Relaxed structures from a DFT study of the reaction O-H* + Si(nPr)(OMe)3 → O-Si(nPr)(OMe)2* + MeOH (first ligand exchange) on amorphous SiO2 with 4.1 OH per nm²

They can include metastable forms and reference structures, such as a clean host or a free molecule. Learned potentials proposed many of the starting structures, and made any amorphous part.

A slab (C6H28O63Si30), relaxed in r2SCAN+rVV10 with the first 34 atoms held:
127
Lattice="12.0481 0 0 -0.1842 12.0409 0 0 0 30" pbc="T T F"
H 6.495 8.504 6
H 1.397 2.37 6.221
H 5.891 4.253 6.189
H 11.44 11.547 6.235
O 0.269 11.591 6.618
O 0.771 2.226 6.933
O 8.161 3.645 7.092
H 10.633 4.226 7.212
Si 6.606 3.958 7.436
Si 6.571 8.685 7.449
Si 0.771 0.764 7.654
O 7.192 10.182 7.744
H 2.94 4.14 7.884
Si 9.444 3.98 8.027
O 5.941 2.668 8.148
O 7.549 7.546 8.092
O 5.076 8.57 8.086
O 2.237 0.405 8.21
O 6.488 5.182 8.481
O 9.145 0.083 8.704
O 11.695 0.874 8.784
O 9.067 5.368 8.81
O 3.884 10.753 8.875
O 9.703 2.679 8.951
Si 7.654 6.183 8.968
Si 7.948 10.878 9.001
Si 3.326 0.06 9.346
Si 10.2 1.178 9.301
Si 4.285 9.267 9.312
O 8.806 9.659 9.647
O 2.968 8.441 9.835
O 6.863 11.426 10.101
O 5.329 9.28 10.562
O 2.308 11.819 10.685
Si 3.016 4.291 9.326
O 3.02 5.888 9.445
O 4.471 1.163 9.66
Si 5.366 2.514 9.668
O 4.381 3.743 9.992
O 1.802 3.586 10.141
O 7.324 6.414 10.539
Si 2.853 7.015 10.557
O 6.531 2.623 10.802
O 10.35 1.092 10.902
O 1.403 6.775 11.246
Si 9.194 9.474 11.218
O 11.726 3.268 11.548
O 10.675 10.004 11.516
O 4.135 7.023 11.563
Si 1.291 3.305 11.654
O 9.002 7.959 11.713
Si 7.105 11.489 11.706
O 9.042 3.178 11.781
Si 10.449 2.354 11.924
Si 4.965 8.391 11.904
O 7.963 0.861 12.032
Si 7.608 2.433 12.003
Si 7.662 7.077 11.969
Si 2.009 0.278 12.142
O 8.168 10.355 12.105
O 1.947 1.914 12.215
O 0.337 11.779 12.388
O 6.406 7.985 12.493
O 1.695 4.57 12.623
Si 1.179 6.121 12.717
O 5.862 11.331 12.733
O 3.975 9.25 12.844
Si 11.411 10.583 12.833
O 7.954 6.051 13.177
O 11.726 6.138 13.33
O 2.771 11.62 13.266
O 10.72 1.825 13.415
H 4.243 5.049 13.45
O 0.206 9.319 13.393
O 7.108 2.758 13.507
O 1.973 7.185 13.67
Si 3.373 10.268 13.945
O 10.361 11.243 13.897
H 2.735 3.152 14.394
C 4.662 5.197 14.448
Si 1.173 8.441 14.358
Si 5.948 11.288 14.383
Si 10.287 0.715 14.514
H 5.589 4.62 14.498
H 4.914 6.252 14.561
H 8.028 10.478 14.585
Si 8.28 6.446 14.735
O 8.716 0.956 14.805
Si 11.235 6.556 14.846
O 9.748 7.156 14.759
Si 7.358 1.863 14.867
O 2.289 9.485 14.872
O 7.13 10.286 14.881
O 4.569 10.673 14.938
O 6.194 0.743 14.959
H 7.089 8.331 15.157
H 4.14 2.629 15.279
C 3.256 3.279 15.346
O 7.172 7.396 15.398
O 0.194 7.712 15.429
C 3.689 4.741 15.525
H 2.802 5.384 15.52
O 8.395 5.083 15.622
O 11.16 5.26 15.809
O 11.066 0.908 15.896
H 9.315 4.893 15.885
H -0.005 0.987 15.961
H 7.551 3.713 16.052
H 11.926 4.695 16.057
O 7.231 2.792 16.162
O 1.626 1.121 16.366
H 4.147 4.877 16.511
Si 2.219 2.63 16.715
H 2.837 11.648 16.692
H 1.127 11.189 16.815
O 0.896 3.591 16.94
C 1.854 11.967 17.044
H 5.015 2.713 17.583
H 11.444 2.482 17.873
H 2.07 0.086 18.123
O 3.001 2.57 18.141
C 0.039 3.34 18.076
H 4.509 1.133 18.214
H 11.474 4.226 18.227
C 4.372 2.214 18.311
H 0.639 3.163 18.968
H 4.672 2.517 19.314

A slab (C6H28O63Si30), relaxed in r2SCAN+rVV10 with the first 34 atoms held:
127
Lattice="12.0481 0 0 -0.1842 12.0409 0 0 0 30" pbc="T T F"
H 6.495 8.504 6
H 1.397 2.37 6.221
H 5.891 4.253 6.189
H 11.44 11.547 6.235
O 0.269 11.591 6.618
O 0.771 2.226 6.933
O 8.161 3.645 7.092
H 10.633 4.226 7.212
Si 6.606 3.958 7.436
Si 6.571 8.685 7.449
Si 0.771 0.764 7.654
O 7.192 10.182 7.744
H 2.94 4.14 7.884
Si 9.444 3.98 8.027
O 5.941 2.668 8.148
O 7.549 7.546 8.092
O 5.076 8.57 8.086
O 2.237 0.405 8.21
O 6.488 5.182 8.481
O 9.145 0.083 8.704
O 11.695 0.874 8.784
O 9.067 5.368 8.81
O 3.884 10.753 8.875
O 9.703 2.679 8.951
Si 7.654 6.183 8.968
Si 7.948 10.878 9.001
Si 3.326 0.06 9.346
Si 10.2 1.178 9.301
Si 4.285 9.267 9.312
O 8.806 9.659 9.647
O 2.968 8.441 9.835
O 6.863 11.426 10.101
O 5.329 9.28 10.562
O 2.308 11.819 10.685
Si 3.017 4.292 9.329
O 3.003 5.888 9.456
O 4.469 1.166 9.662
Si 5.367 2.515 9.669
O 4.389 3.75 9.988
O 1.814 3.58 10.154
O 7.319 6.413 10.536
Si 2.842 7.018 10.566
O 6.53 2.619 10.81
O 10.359 1.095 10.902
Si 9.195 9.472 11.217
O 1.395 6.785 11.268
O 11.735 3.275 11.548
O 10.675 10.006 11.518
O 4.13 7.025 11.567
Si 1.301 3.308 11.668
O 9.004 7.955 11.703
Si 7.11 11.489 11.706
O 9.048 3.181 11.767
Si 10.457 2.362 11.917
Si 4.965 8.391 11.904
O 7.98 0.856 12.025
Si 7.621 2.427 12
Si 7.66 7.078 11.963
Si 2.012 0.279 12.141
O 8.166 10.349 12.104
O 1.955 1.914 12.226
O 0.34 11.781 12.389
O 6.407 7.988 12.486
O 1.696 4.577 12.635
Si 1.167 6.124 12.738
O 5.867 11.345 12.735
O 3.979 9.249 12.849
Si 11.414 10.585 12.834
O 7.944 6.053 13.172
O 2.776 11.616 13.26
O 10.723 1.837 13.41
O 11.718 6.13 13.368
O 0.21 9.322 13.393
O 7.142 2.746 13.513
H 5.573 4.595 13.736
H 4.116 5.592 13.736
O 1.963 7.187 13.692
Si 3.379 10.268 13.947
O 10.368 11.247 13.9
H 3.594 3.181 14.317
C 4.775 4.991 14.364
Si 1.168 8.451 14.372
Si 5.956 11.297 14.386
Si 10.317 0.723 14.511
H 8.039 10.497 14.608
Si 8.255 6.485 14.724
O 9.719 7.207 14.721
O 8.745 0.942 14.824
Si 7.393 1.86 14.878
Si 11.199 6.592 14.864
O 2.29 9.494 14.878
O 7.137 10.29 14.878
O 4.574 10.683 14.937
O 6.217 0.748 14.971
C 4.002 3.878 15.057
H 5.224 5.664 15.1
H 7.07 8.38 15.125
H 2.112 4.906 15.248
O 7.138 7.442 15.363
O 0.177 7.734 15.441
O 8.36 5.141 15.639
H 4.689 3.298 15.681
H 3.389 0.815 15.775
O 11.15 0.915 15.865
H 0.01 1.281 15.898
C 2.853 4.44 15.907
H 9.284 4.974 15.913
O 11.053 5.329 15.856
H 1.747 11.848 15.942
H 7.569 3.732 16.036
O 1.614 1.808 16.243
O 7.293 2.799 16.167
C 2.473 0.661 16.347
H 11.753 4.856 16.372
H 3.224 5.255 16.543
Si 1.993 3.231 16.995
H 2.72 0.461 17.39
O 0.545 3.897 17.398
H 4.716 2.126 17.989
H 11.279 2.38 17.961
H 4.627 3.885 18.199
O 2.805 2.878 18.357
C 11.699 3.306 18.356
C 4.218 2.93 18.537
H 10.897 4.02 18.539
H 0.182 3.112 19.289
H 4.422 2.814 19.6

A slab (C6H28O63Si30), relaxed in r2SCAN+rVV10 with the first 34 atoms held:
127
Lattice="12.0481 0 0 -0.1842 12.0409 0 0 0 30" pbc="T T F"
H 6.495 8.504 6
H 1.397 2.37 6.221
H 5.891 4.253 6.189
H 11.44 11.547 6.235
O 0.269 11.591 6.618
O 0.771 2.226 6.933
O 8.161 3.645 7.092
H 10.633 4.226 7.212
Si 6.606 3.958 7.436
Si 6.571 8.685 7.449
Si 0.771 0.764 7.654
O 7.192 10.182 7.744
H 2.94 4.14 7.884
Si 9.444 3.98 8.027
O 5.941 2.668 8.148
O 7.549 7.546 8.092
O 5.076 8.57 8.086
O 2.237 0.405 8.21
O 6.488 5.182 8.481
O 9.145 0.083 8.704
O 11.695 0.874 8.784
O 9.067 5.368 8.81
O 3.884 10.753 8.875
O 9.703 2.679 8.951
Si 7.654 6.183 8.968
Si 7.948 10.878 9.001
Si 3.326 0.06 9.346
Si 10.2 1.178 9.301
Si 4.285 9.267 9.312
O 8.806 9.659 9.647
O 2.968 8.441 9.835
O 6.863 11.426 10.101
O 5.329 9.28 10.562
O 2.308 11.819 10.685
Si 3.019 4.293 9.331
O 3.006 5.889 9.458
O 4.469 1.166 9.663
Si 5.369 2.515 9.67
O 4.392 3.751 9.987
O 1.82 3.583 10.164
O 7.318 6.412 10.536
Si 2.846 7.018 10.569
O 6.535 2.621 10.807
O 10.36 1.095 10.902
Si 9.194 9.472 11.217
O 1.402 6.78 11.276
O 10.677 9.999 11.515
O 11.741 3.272 11.554
O 4.132 7.025 11.572
Si 1.307 3.308 11.677
O 9.003 7.954 11.701
Si 7.11 11.492 11.705
O 9.054 3.181 11.769
Si 10.462 2.36 11.919
Si 4.966 8.393 11.905
O 7.98 0.86 12.026
Si 7.624 2.432 12
Si 7.658 7.079 11.961
Si 2.009 0.277 12.139
O 8.168 10.352 12.104
O 1.959 1.913 12.235
O 0.335 11.784 12.381
O 6.411 7.996 12.483
O 1.7 4.573 12.651
Si 1.172 6.121 12.747
O 5.866 11.351 12.734
Si 11.418 10.58 12.828
O 3.984 9.248 12.856
O 7.932 6.057 13.175
O 2.768 11.607 13.255
O 10.731 1.831 13.411
O 11.719 6.136 13.365
O 0.226 9.323 13.382
O 7.146 2.756 13.512
O 1.966 7.182 13.705
O 10.374 11.239 13.897
H 4.156 5.64 14.009
Si 3.378 10.266 13.951
H 5.627 4.67 14.112
Si 1.171 8.451 14.374
Si 5.953 11.312 14.385
Si 10.322 0.714 14.508
H 3.644 3.232 14.561
H 8.035 10.513 14.607
C 4.784 5.057 14.686
Si 8.239 6.515 14.722
O 9.708 7.233 14.701
O 8.751 0.937 14.818
Si 7.405 1.869 14.875
Si 11.182 6.607 14.853
O 2.293 9.493 14.886
O 7.133 10.305 14.879
O 4.57 10.702 14.937
O 6.223 0.763 14.967
H 7.074 8.428 15.108
H 3.233 0.981 15.318
C 3.991 3.929 15.332
O 7.129 7.488 15.344
H 2.075 4.928 15.419
H 5.172 5.741 15.444
O 0.165 7.744 15.436
O 8.334 5.186 15.658
O 11.01 5.352 15.846
O 11.149 0.898 15.869
H 0.031 1.196 15.918
H 9.263 5.013 15.916
H 4.648 3.358 15.996
H 7.573 3.749 16.03
C 2.781 4.46 16.115
O 7.339 2.806 16.165
C 2.716 0.811 16.26
H 11.686 4.827 16.344
H 2.107 11.847 16.273
O 1.639 1.751 16.405
H 3.102 5.262 16.793
H 3.436 0.903 17.075
Si 1.882 3.217 17.127
O 0.361 3.806 17.357
H 11.11 2.277 17.919
C 11.451 3.251 18.27
H 10.604 3.935 18.313
O 2.669 2.985 18.529
H 1.813 1.148 19.053
H 11.888 3.168 19.267
C 2.49 1.913 19.444
H 3.46 1.454 19.645
H 2.084 2.3 20.381

A slab (C6H28O63Si30), relaxed in r2SCAN+rVV10 with the first 34 atoms held:
127
Lattice="12.0481 0 0 -0.1842 12.0409 0 0 0 30" pbc="T T F"
H 6.495 8.504 6
H 1.397 2.37 6.221
H 5.891 4.253 6.189
H 11.44 11.547 6.236
O 0.269 11.59 6.618
O 0.771 2.226 6.933
O 8.161 3.645 7.092
H 10.634 4.226 7.212
Si 6.606 3.958 7.436
Si 6.571 8.685 7.449
Si 0.771 0.764 7.654
O 7.192 10.182 7.744
H 2.94 4.14 7.884
Si 9.444 3.98 8.027
O 5.941 2.668 8.148
O 7.549 7.546 8.092
O 5.076 8.57 8.086
O 2.237 0.405 8.21
O 6.488 5.182 8.481
O 9.145 0.083 8.704
O 11.695 0.874 8.784
O 9.067 5.368 8.81
O 3.884 10.753 8.875
O 9.703 2.679 8.951
Si 7.654 6.183 8.968
Si 7.948 10.878 9
Si 3.326 0.06 9.346
Si 10.2 1.178 9.301
Si 4.285 9.267 9.312
O 8.806 9.659 9.647
O 2.968 8.441 9.835
O 6.863 11.426 10.101
O 5.329 9.28 10.562
O 2.308 11.819 10.685
Si 3.015 4.291 9.326
O 3.019 5.888 9.444
O 4.471 1.163 9.66
Si 5.366 2.514 9.668
O 4.381 3.743 9.992
O 1.802 3.586 10.142
O 7.324 6.415 10.538
Si 2.852 7.015 10.557
O 6.532 2.624 10.801
O 10.349 1.091 10.903
O 1.402 6.776 11.246
Si 9.194 9.474 11.218
O 11.726 3.266 11.548
O 10.674 10.005 11.517
O 4.135 7.022 11.561
Si 1.291 3.304 11.654
O 9.002 7.959 11.713
Si 7.105 11.489 11.705
O 9.043 3.176 11.784
Si 10.45 2.352 11.926
Si 4.964 8.39 11.903
O 7.963 0.861 12.031
Si 7.608 2.433 12.003
Si 7.66 7.077 11.969
Si 2.01 0.278 12.143
O 8.168 10.354 12.105
O 1.949 1.914 12.215
O 0.337 11.78 12.387
O 6.405 7.986 12.492
O 1.692 4.571 12.622
Si 1.176 6.121 12.716
O 5.862 11.33 12.732
O 3.972 9.249 12.841
Si 11.411 10.584 12.834
O 7.95 6.05 13.177
O 11.721 6.141 13.327
O 2.77 11.62 13.269
O 10.723 1.824 13.417
O 0.208 9.321 13.391
O 7.105 2.757 13.507
H 4.218 5.074 13.464
O 1.971 7.183 13.671
Si 3.373 10.265 13.945
O 10.364 11.244 13.9
H 2.705 3.202 14.43
Si 1.172 8.441 14.357
Si 5.949 11.285 14.382
Si 10.288 0.716 14.518
H 5.581 4.613 14.475
C 4.665 5.208 14.451
H 4.941 6.257 14.562
H 8.03 10.475 14.581
Si 8.275 6.449 14.734
O 8.715 0.958 14.801
Si 11.229 6.56 14.842
O 9.742 7.162 14.753
Si 7.357 1.863 14.866
O 2.289 9.483 14.872
O 7.133 10.284 14.878
O 4.571 10.667 14.936
O 6.193 0.74 14.959
H 7.088 8.337 15.155
H 4.114 2.647 15.289
C 3.245 3.314 15.375
O 7.167 7.402 15.395
O 0.19 7.714 15.426
C 3.71 4.766 15.55
O 8.39 5.088 15.624
H 2.836 5.427 15.569
O 11.148 5.265 15.804
O 11.056 0.909 15.905
H 9.311 4.899 15.884
H 12.031 0.993 15.995
H 7.547 3.713 16.052
H 11.916 4.708 16.069
O 7.229 2.791 16.161
O 1.6 1.173 16.418
H 4.195 4.888 16.525
H 2.971 11.837 16.621
Si 2.205 2.682 16.75
H 1.322 11.19 16.716
O 0.876 3.636 16.959
C 1.963 12.023 16.999
H 4.976 2.639 17.519
H 11.365 2.575 17.844
H 2.175 0.065 18.086
C 0.008 3.383 18.086
O 2.983 2.632 18.176
H 11.499 4.297 18.283
C 4.366 2.347 18.377
H 4.507 1.279 18.561
H 0.598 3.128 18.966
H 4.702 2.904 19.251

A slab (H12O60Si29), relaxed in r2SCAN+rVV10 with the first 34 atoms held:
101
Lattice="12.0481 0 0 -0.1842 12.0409 0 0 0 30" pbc="T T F"
H 6.495 8.504 6
H 1.397 2.37 6.221
H 5.891 4.253 6.189
H 11.44 11.547 6.236
O 0.269 11.59 6.618
O 0.771 2.226 6.933
O 8.161 3.645 7.092
H 10.634 4.226 7.212
Si 6.606 3.958 7.436
Si 6.571 8.685 7.449
Si 0.771 0.764 7.654
O 7.192 10.182 7.744
H 2.94 4.14 7.884
Si 9.444 3.98 8.027
O 5.941 2.668 8.148
O 7.549 7.546 8.092
O 5.076 8.57 8.086
O 2.237 0.405 8.21
O 6.488 5.182 8.481
O 9.145 0.083 8.704
O 11.695 0.874 8.784
O 9.067 5.368 8.81
O 3.884 10.753 8.875
O 9.703 2.679 8.951
Si 7.654 6.183 8.968
Si 7.948 10.878 9
Si 3.326 0.06 9.346
Si 10.2 1.178 9.301
Si 4.285 9.267 9.312
O 8.806 9.659 9.647
O 2.968 8.441 9.835
O 6.863 11.426 10.101
O 5.329 9.28 10.562
O 2.308 11.819 10.685
Si 3.017 4.295 9.329
O 3.016 5.892 9.454
O 4.471 1.165 9.66
Si 5.367 2.515 9.67
O 4.385 3.747 9.988
O 1.809 3.597 10.158
O 7.322 6.419 10.536
Si 2.854 7.018 10.568
O 6.53 2.624 10.81
O 10.352 1.095 10.902
Si 9.196 9.473 11.215
O 1.41 6.78 11.272
O 11.73 3.276 11.549
O 10.682 9.996 11.501
O 4.136 7.026 11.574
Si 1.298 3.308 11.67
O 9.001 7.96 11.715
Si 7.106 11.491 11.704
O 9.043 3.18 11.777
Si 10.452 2.363 11.914
Si 4.96 8.4 11.91
O 7.966 0.862 12.033
Si 7.609 2.435 12.011
Si 7.655 7.082 11.966
Si 2.011 0.279 12.142
O 8.179 10.362 12.104
O 1.948 1.913 12.218
O 0.335 11.78 12.373
O 6.407 7.998 12.49
O 1.688 4.569 12.651
Si 1.179 6.12 12.739
O 5.863 11.323 12.725
O 3.963 9.253 12.846
Si 11.427 10.572 12.813
O 7.94 6.051 13.171
O 11.713 6.141 13.341
O 2.765 11.619 13.268
O 10.727 1.828 13.405
O 0.226 9.31 13.364
O 7.133 2.757 13.522
O 1.964 7.17 13.711
O 10.369 11.221 13.884
Si 3.37 10.273 13.956
Si 1.173 8.45 14.366
Si 5.952 11.277 14.377
Si 10.302 0.699 14.472
H 8.011 10.407 14.474
Si 8.234 6.46 14.731
O 8.743 0.929 14.806
Si 11.195 6.601 14.831
O 9.704 7.181 14.758
O 6.224 0.728 14.949
Si 7.383 1.849 14.875
O 2.281 9.495 14.882
O 7.136 10.263 14.853
O 4.575 10.67 14.936
H 7.027 8.341 15.131
O 7.11 7.405 15.367
O 0.152 7.749 15.421
O 8.342 5.11 15.632
O 11.253 0.954 15.757
O 11.11 5.309 15.826
H 11.841 4.693 15.902
H 9.248 4.925 15.927
H 7.538 3.697 16.07
O 7.318 2.752 16.185
H 11.099 0.452 16.559

A slab (H12O60Si29), relaxed in r2SCAN+rVV10 with the first 34 atoms held:
101
Lattice="12.0481 0 0 -0.1842 12.0409 0 0 0 30" pbc="T T F"
H 6.495 8.504 6
H 1.397 2.37 6.221
H 5.891 4.253 6.189
H 11.44 11.547 6.236
O 0.269 11.59 6.618
O 0.771 2.226 6.933
O 8.161 3.645 7.092
H 10.634 4.226 7.212
Si 6.606 3.958 7.436
Si 6.571 8.685 7.449
Si 0.771 0.764 7.654
O 7.192 10.182 7.744
H 2.94 4.14 7.884
Si 9.444 3.98 8.027
O 5.941 2.668 8.148
O 7.549 7.546 8.092
O 5.076 8.57 8.086
O 2.237 0.405 8.21
O 6.488 5.182 8.481
O 9.145 0.083 8.704
O 11.695 0.874 8.784
O 9.067 5.368 8.81
O 3.884 10.753 8.875
O 9.703 2.679 8.951
Si 7.654 6.183 8.968
Si 7.948 10.878 9
Si 3.326 0.06 9.346
Si 10.2 1.178 9.301
Si 4.285 9.267 9.312
O 8.806 9.659 9.647
O 2.968 8.441 9.835
O 6.863 11.426 10.101
O 5.329 9.28 10.562
O 2.308 11.819 10.685
Si 3.017 4.295 9.33
O 3.016 5.892 9.455
O 4.471 1.165 9.66
Si 5.367 2.515 9.67
O 4.386 3.747 9.988
O 1.809 3.596 10.158
O 7.322 6.419 10.536
Si 2.854 7.018 10.569
O 6.53 2.623 10.811
O 10.353 1.096 10.902
Si 9.197 9.472 11.214
O 1.41 6.78 11.273
O 11.73 3.279 11.55
O 10.684 9.993 11.499
O 4.136 7.027 11.575
Si 1.298 3.309 11.67
O 9.001 7.96 11.715
Si 7.107 11.491 11.704
O 9.044 3.181 11.778
Si 10.453 2.364 11.914
Si 4.961 8.4 11.91
O 7.967 0.862 12.032
Si 7.61 2.434 12.011
Si 7.655 7.082 11.966
Si 2.011 0.279 12.142
O 8.18 10.362 12.103
O 1.947 1.913 12.218
O 0.336 11.779 12.373
O 6.407 7.998 12.49
O 1.69 4.568 12.651
Si 1.18 6.119 12.74
O 5.864 11.324 12.725
O 3.964 9.254 12.847
Si 11.428 10.57 12.811
O 7.94 6.051 13.171
O 11.715 6.14 13.344
O 2.765 11.62 13.268
O 10.729 1.828 13.405
O 0.228 9.308 13.363
O 7.134 2.755 13.524
O 1.965 7.169 13.714
O 10.369 11.217 13.881
Si 3.371 10.274 13.956
Si 1.174 8.449 14.366
Si 5.953 11.277 14.378
Si 10.306 0.695 14.469
H 8.011 10.403 14.47
Si 8.235 6.46 14.731
O 8.747 0.926 14.804
Si 11.196 6.602 14.833
O 9.704 7.181 14.758
Si 7.388 1.847 14.875
O 2.282 9.496 14.883
O 7.137 10.261 14.852
O 4.575 10.671 14.937
O 6.227 0.727 14.951
H 7.026 8.34 15.13
O 7.111 7.404 15.367
O 0.153 7.751 15.421
O 8.341 5.11 15.632
O 11.259 0.947 15.753
O 11.11 5.311 15.83
H 11.839 4.693 15.903
H 9.247 4.924 15.929
H 7.539 3.696 16.069
O 7.326 2.749 16.186
H 11.142 0.404 16.534

A slab (C5H24O62Si30), relaxed in r2SCAN+rVV10 with the first 34 atoms held:
121
Lattice="12.0481 0 0 -0.1842 12.0409 0 0 0 30" pbc="T T F"
H 6.495 8.504 6
H 1.397 2.37 6.221
H 5.891 4.253 6.189
H 11.44 11.547 6.235
O 0.269 11.591 6.618
O 0.771 2.226 6.933
O 8.161 3.645 7.092
H 10.633 4.226 7.212
Si 6.606 3.958 7.436
Si 6.571 8.685 7.449
Si 0.771 0.764 7.654
O 7.192 10.182 7.744
H 2.94 4.14 7.884
Si 9.444 3.98 8.027
O 5.941 2.668 8.148
O 7.549 7.546 8.092
O 5.076 8.57 8.086
O 2.237 0.405 8.21
O 6.488 5.182 8.481
O 9.145 0.083 8.704
O 11.695 0.874 8.784
O 9.067 5.368 8.81
O 3.884 10.753 8.875
O 9.703 2.679 8.951
Si 7.654 6.183 8.968
Si 7.948 10.878 9.001
Si 3.326 0.06 9.346
Si 10.2 1.178 9.301
Si 4.285 9.267 9.312
O 8.806 9.659 9.647
O 2.968 8.441 9.835
O 6.863 11.426 10.101
O 5.329 9.28 10.562
O 2.308 11.819 10.685
Si 3.018 4.294 9.329
O 3.006 5.889 9.466
O 4.469 1.166 9.661
Si 5.367 2.514 9.67
O 4.389 3.75 9.987
O 1.813 3.579 10.149
O 7.318 6.415 10.536
Si 2.846 7.021 10.575
O 6.528 2.617 10.812
O 10.353 1.096 10.901
Si 9.195 9.468 11.215
O 1.402 6.788 11.282
O 11.73 3.284 11.538
O 10.684 9.984 11.502
O 4.129 7.032 11.58
Si 1.297 3.31 11.661
O 8.998 7.955 11.709
Si 7.11 11.493 11.705
O 9.042 3.185 11.764
Si 10.452 2.37 11.904
Si 4.961 8.402 11.911
O 7.973 0.862 12.039
Si 7.613 2.435 12.008
Si 7.654 7.078 11.967
Si 2.005 0.276 12.14
O 8.178 10.359 12.103
O 1.939 1.912 12.223
O 0.332 11.775 12.371
O 6.407 7.996 12.489
O 1.701 4.569 12.635
Si 1.178 6.118 12.748
O 5.866 11.335 12.729
Si 11.425 10.564 12.814
O 3.973 9.264 12.85
O 7.94 6.051 13.173
O 2.757 11.625 13.276
O 10.727 1.834 13.392
O 11.724 6.119 13.368
O 0.231 9.312 13.375
O 7.143 2.762 13.521
O 1.971 7.169 13.716
O 10.36 11.223 13.869
Si 3.371 10.277 13.959
Si 1.173 8.443 14.377
Si 5.958 11.289 14.38
Si 10.323 0.698 14.464
H 8.016 10.408 14.492
Si 8.252 6.472 14.729
O 9.717 7.197 14.74
O 8.779 0.973 14.839
H 1.909 2.463 14.85
Si 7.404 1.868 14.88
Si 11.199 6.58 14.863
O 2.289 9.491 14.887
O 7.135 10.27 14.859
O 4.571 10.698 14.939
O 6.25 0.738 14.958
H 7.04 8.349 15.135
H 2.125 4.124 15.428
O 7.122 7.411 15.365
O 0.161 7.741 15.433
O 8.373 5.124 15.634
O 11.285 0.838 15.739
C 1.844 3.114 15.724
H 9.296 4.98 15.923
O 11.081 5.32 15.864
H 11.712 4.564 15.96
H 7.567 3.728 16.055
O 7.315 2.788 16.18
O 0.501 3.155 16.228
H 2.528 2.765 16.498
H 2.442 0.175 16.551
H 0.809 11.198 16.725
Si 11.846 1.821 16.921
C 1.468 11.9 17.24
H 9.864 3.117 17.45
H 9.167 0.725 17.713
O 0.925 0.982 17.727
C 10.487 2.408 18.009
H 1.928 11.401 18.092
C 9.602 1.277 18.551
H 10.921 2.981 18.837
H 7.836 2.475 18.888
H 10.221 0.563 19.104
C 8.484 1.797 19.445
H 7.868 0.98 19.825
H 8.889 2.339 20.303

A slab (C5H24O62Si30), relaxed in r2SCAN+rVV10 with the first 34 atoms held:
121
Lattice="12.0481 0 0 -0.1842 12.0409 0 0 0 30" pbc="T T F"
H 6.495 8.504 6
H 1.397 2.37 6.221
H 5.891 4.253 6.189
H 11.44 11.547 6.235
O 0.269 11.591 6.618
O 0.771 2.226 6.933
O 8.161 3.645 7.092
H 10.633 4.226 7.212
Si 6.606 3.958 7.436
Si 6.571 8.685 7.449
Si 0.771 0.764 7.654
O 7.192 10.182 7.744
H 2.94 4.14 7.884
Si 9.444 3.98 8.027
O 5.941 2.668 8.148
O 7.549 7.546 8.092
O 5.076 8.57 8.086
O 2.237 0.405 8.21
O 6.488 5.182 8.481
O 9.145 0.083 8.704
O 11.695 0.874 8.784
O 9.067 5.368 8.81
O 3.884 10.753 8.875
O 9.703 2.679 8.951
Si 7.654 6.183 8.968
Si 7.948 10.878 9.001
Si 3.326 0.06 9.346
Si 10.2 1.178 9.301
Si 4.285 9.267 9.312
O 8.806 9.659 9.647
O 2.968 8.441 9.835
O 6.863 11.426 10.101
O 5.329 9.28 10.562
O 2.308 11.819 10.685
Si 3.019 4.294 9.329
O 3.01 5.889 9.463
O 4.469 1.165 9.661
Si 5.368 2.514 9.67
O 4.389 3.748 9.988
O 1.813 3.582 10.15
O 7.319 6.415 10.537
Si 2.848 7.021 10.573
O 6.528 2.614 10.812
O 10.352 1.095 10.9
Si 9.195 9.468 11.215
O 1.403 6.788 11.276
O 11.729 3.282 11.538
O 10.682 9.986 11.503
O 4.13 7.032 11.58
Si 1.295 3.31 11.662
O 8.998 7.955 11.71
Si 7.109 11.491 11.705
O 9.042 3.184 11.763
Si 10.451 2.369 11.905
Si 4.961 8.402 11.911
O 7.972 0.86 12.043
Si 7.613 2.433 12.009
Si 7.654 7.078 11.967
Si 2.004 0.277 12.139
O 8.176 10.357 12.102
O 1.939 1.913 12.223
O 0.329 11.778 12.371
O 6.406 7.996 12.49
O 1.696 4.571 12.636
Si 1.175 6.12 12.742
O 5.865 11.331 12.727
O 3.972 9.264 12.85
Si 11.422 10.567 12.814
O 7.939 6.051 13.175
O 2.754 11.625 13.275
O 10.724 1.834 13.393
O 11.718 6.13 13.354
O 0.23 9.315 13.374
O 7.144 2.763 13.521
O 1.968 7.17 13.712
O 10.358 11.225 13.871
Si 3.37 10.277 13.958
Si 1.172 8.445 14.374
Si 5.956 11.288 14.379
Si 10.323 0.698 14.468
H 8.019 10.416 14.518
Si 8.251 6.469 14.731
O 9.714 7.2 14.741
O 8.781 0.977 14.849
H 2.049 2.47 14.85
Si 7.401 1.869 14.882
Si 11.197 6.584 14.852
O 2.287 9.492 14.886
O 7.129 10.267 14.862
O 4.569 10.698 14.938
O 6.251 0.737 14.954
H 7.034 8.34 15.139
H 2.18 4.154 15.387
O 7.119 7.403 15.372
O 0.158 7.742 15.428
O 8.377 5.122 15.637
O 11.291 0.834 15.74
C 1.909 3.145 15.697
O 11.091 5.313 15.844
H 11.73 4.559 15.898
H 9.302 4.972 15.916
O 0.536 3.16 16.112
H 7.554 3.73 16.057
O 7.299 2.791 16.178
H 2.55 2.84 16.524
H 2.499 0.252 16.579
H 0.885 11.251 16.775
Si 11.874 1.865 16.87
H 9.748 2.942 17.254
C 1.524 11.984 17.271
O 0.952 1.065 17.715
C 10.523 2.537 17.918
H 1.985 11.524 18.143
H 10.035 1.693 18.421
H 11.454 4.417 18.436
C 10.939 3.597 18.945
H 9.023 4.604 19.027
H 11.663 3.165 19.642
C 9.744 4.149 19.711
H 9.227 3.356 20.254
H 10.049 4.909 20.433
